Relaxed structures: R-3 MgPSe3(0001) on P63mc ZnO(0001)A

1 cell of MgPSe3(0001) on 4 of ZnO(0001)A, with [11-20] along [11-20]; the film is strained by +1.1% and +1.1% in the plane and −0.4% along its normal. The learned potential PET-MAD placed the film on the substrate, for up to three pairs of terminations. DFT then relaxed up to 6 Å on each side of the interface, with the rest of the substrate held and the rest of the film rigid, and the same atoms of each slab alone.

The interface (6 Mg, 36 O, 6 P, 18 Se and 36 Zn atoms), relaxed in r2SCAN+rVV10:
102
Lattice="6.4641 0 0 -3.232 5.5981 0 0 0 53.76" pbc="T T F"
O 1.612 0.902 6.546
O 3.259 3.75 6.549
O -0.032 3.749 6.552
Zn 0.236 2.005 7.128
Zn 2.99 2.005 7.124
Zn 1.613 4.393 7.118
Zn -1.618 4.667 7.055
O -0.012 1.861 9.067
O 3.242 1.861 9.063
O -1.617 4.666 9.104
O 1.615 4.678 9.06
Zn 1.615 0.912 9.703
Zn 4.846 0.931 9.706
Zn -0.019 3.743 9.702
Zn 3.249 3.742 9.701
O 1.616 0.933 11.673
O 4.848 0.933 11.673
O 0 3.732 11.673
O 3.232 3.732 11.673
Zn 0 1.866 12.298
Zn 3.232 1.866 12.298
Zn -1.616 4.665 12.298
Zn 1.616 4.665 12.298
O 0 1.866 14.274
O 3.232 1.866 14.274
O -1.616 4.665 14.274
O 1.616 4.665 14.274
Zn 1.616 0.933 14.899
Zn 4.848 0.933 14.899
Zn 0 3.732 14.899
Zn 3.232 3.732 14.899
O 1.616 0.933 16.875
O 4.848 0.933 16.875
O 0 3.732 16.875
O 3.232 3.732 16.875
Zn 0 1.866 17.5
Zn 3.232 1.866 17.5
Zn -1.616 4.665 17.5
Zn 1.616 4.665 17.5
O 0 1.866 19.476
O 3.232 1.866 19.476
O -1.616 4.665 19.476
O 1.616 4.665 19.476
Zn 1.616 0.933 20.101
Zn 4.848 0.933 20.101
Zn 0 3.732 20.101
Zn 3.232 3.732 20.101
O 1.616 0.933 22.076
O 4.848 0.933 22.076
O 0 3.732 22.076
O 3.232 3.732 22.076
Zn 0 1.866 22.702
Zn 3.232 1.866 22.702
Zn -1.616 4.665 22.702
Zn 1.616 4.665 22.702
O -0.019 1.896 24.677
O 3.233 1.868 24.654
O 1.602 4.636 24.677
O -1.582 4.669 24.677
Zn 1.599 0.947 25.258
Zn 4.847 0.913 25.259
Zn 3.252 3.743 25.259
Zn 0.001 3.734 25.416
O 4.789 0.884 27.216
O 1.603 1.014 27.214
O 3.308 3.708 27.216
O 0.002 3.735 27.435
Zn 3.233 1.868 27.681
Zn -0.081 1.815 27.983
Zn 1.707 4.623 27.985
Zn -1.62 4.767 27.982
O 0.004 0.005 29.031
Se -1.108 2.016 30.605
Se 2.053 3.636 30.606
Se -0.93 5.565 30.604
P 0.005 0.006 30.652
Mg 3.238 1.873 32.328
Mg 0.005 3.739 32.386
P 0.006 0.007 33.075
Se 4.408 0.026 33.877
Se 1.053 1.784 33.877
Se 4.253 3.81 33.877
Se 2.19 0.039 37.161
Se 5.36 1.885 37.156
Se 2.174 3.708 37.157
P 3.242 1.879 37.752
Mg 0.008 0.01 38.848
Mg 0.01 3.741 38.868
P 3.243 1.88 39.966
Se 4.303 0.045 40.559
Se 1.124 1.867 40.559
Se 4.298 3.719 40.559
Se -1.042 1.904 43.828
Se 2.127 3.759 43.828
Se -1.059 5.573 43.83
P 0.009 3.743 44.425
Mg 0.009 0.014 45.535
Mg 3.238 1.878 45.515
P 0.006 3.74 46.636
Se 1.071 1.91 47.23
Se -2.113 3.733 47.229
Se 1.063 5.578 47.224

The strained slab of R-3 MgPSe3(0001) alone (6 Mg, 6 P and 18 Se atoms), relaxed in r2SCAN+rVV10:
30
Lattice="6.4641 0 0 -3.232 5.5981 0 0 0 30.24" pbc="T T F"
Se 2.134 0.026 6.748
Se -1.046 1.855 6.748
Se 2.193 3.783 6.75
P 0.015 0.022 7.34
Mg 0.016 3.756 8.445
Mg 3.249 1.889 8.457
P 0.018 0.023 9.552
Se 4.364 0.014 10.148
Se 1.068 1.863 10.147
Se -2.148 3.792 10.149
Se 2.197 0.047 13.424
Se 5.367 1.892 13.419
Se 2.181 3.715 13.419
P 3.249 1.887 14.015
Mg 0.015 0.018 15.111
Mg 0.017 3.749 15.131
P 3.25 1.888 16.229
Se 4.31 0.053 16.821
Se 1.131 1.875 16.822
Se 4.305 3.727 16.822
Se -1.035 1.912 20.091
Se 2.134 3.767 20.091
Se -1.052 5.581 20.093
P 0.015 3.751 20.687
Mg 0.015 0.021 21.798
Mg 3.245 1.886 21.778
P 0.012 3.748 22.899
Se 1.078 1.917 23.492
Se -2.106 3.741 23.492
Se 1.069 5.585 23.487

The interface (6 Mg, 36 O, 6 P, 18 Se and 36 Zn atoms), relaxed in r2SCAN+rVV10:
102
Lattice="6.4641 0 0 -3.232 5.5981 0 0 0 56" pbc="T T F"
Zn -1.612 2.805 7.253
O 4.848 1.049 8.086
O -0.094 3.686 8.087
O 3.323 3.683 8.089
O 1.618 0.936 8.169
Zn 1.617 4.669 8.491
Zn 0.112 1.801 8.862
Zn 3.119 1.805 8.86
Zn -1.618 4.797 8.865
O 1.617 4.664 10.565
O -0.005 1.868 10.806
O 3.227 1.868 10.807
O -1.617 4.663 10.808
Zn 1.614 0.933 11.399
Zn 4.846 0.889 11.355
Zn 0.038 3.752 11.357
Zn 3.193 3.752 11.357
O 1.616 0.933 13.342
O 4.848 0.933 13.342
O 0 3.732 13.342
O 3.232 3.732 13.342
Zn 0 1.866 13.967
Zn 3.232 1.866 13.967
Zn -1.616 4.665 13.967
Zn 1.616 4.665 13.967
O 0 1.866 15.942
O 3.232 1.866 15.942
O -1.616 4.665 15.942
O 1.616 4.665 15.942
Zn 1.616 0.933 16.568
Zn 4.848 0.933 16.568
Zn 0 3.732 16.568
Zn 3.232 3.732 16.568
O 1.616 0.933 18.543
O 4.848 0.933 18.543
O 0 3.732 18.543
O 3.232 3.732 18.543
Zn 0 1.866 19.169
Zn 3.232 1.866 19.169
Zn -1.616 4.665 19.169
Zn 1.616 4.665 19.169
O 0 1.866 21.144
O 3.232 1.866 21.144
O -1.616 4.665 21.144
O 1.616 4.665 21.144
Zn 1.616 0.933 21.77
Zn 4.848 0.933 21.77
Zn 0 3.732 21.77
Zn 3.232 3.732 21.77
O 1.616 0.933 23.745
O 4.848 0.933 23.745
O 0 3.732 23.745
O 3.232 3.732 23.745
Zn 0 1.866 24.371
Zn 3.232 1.866 24.371
Zn -1.616 4.665 24.371
Zn 1.616 4.665 24.371
O 3.261 1.829 26.346
O 0.016 1.916 26.346
O -1.669 4.661 26.346
O 1.614 4.668 26.307
Zn 1.614 0.936 26.892
Zn 4.905 0.889 27.013
Zn 3.16 3.706 27.012
Zn 0.008 3.81 27.011
O -0.102 3.877 28.949
O 1.612 0.939 28.952
O 5.014 0.952 28.951
O 3.155 3.583 28.951
Zn 3.347 1.732 29.238
Zn 0.058 2.044 29.236
Zn -1.801 4.638 29.236
Se 3.707 0.946 31.975
Se 0.553 2.787 31.972
Se -2.699 4.734 31.971
P 1.597 0.956 32.605
Mg 4.829 2.824 33.675
Mg 1.597 4.689 33.679
P 1.595 0.958 34.811
Se -0.529 0.947 35.392
Se 2.65 2.803 35.392
Se -0.565 4.722 35.392
Se 3.773 0.99 38.699
Se 0.479 2.835 38.694
Se 3.757 4.659 38.695
P 4.825 2.829 39.29
Mg 1.591 0.961 40.386
Mg 1.593 4.692 40.406
P 4.826 2.831 41.504
Se 5.886 0.996 42.097
Se 2.707 2.818 42.097
Se -0.583 4.67 42.097
Se 3.756 0.926 45.368
Se 0.541 2.855 45.366
Se 3.71 4.709 45.367
P 1.591 4.694 45.963
Mg 1.591 0.964 47.073
Mg 4.821 2.829 47.053
P 1.588 4.69 48.174
Se 5.877 0.93 48.763
Se 2.654 2.861 48.768
Se -0.53 4.684 48.767
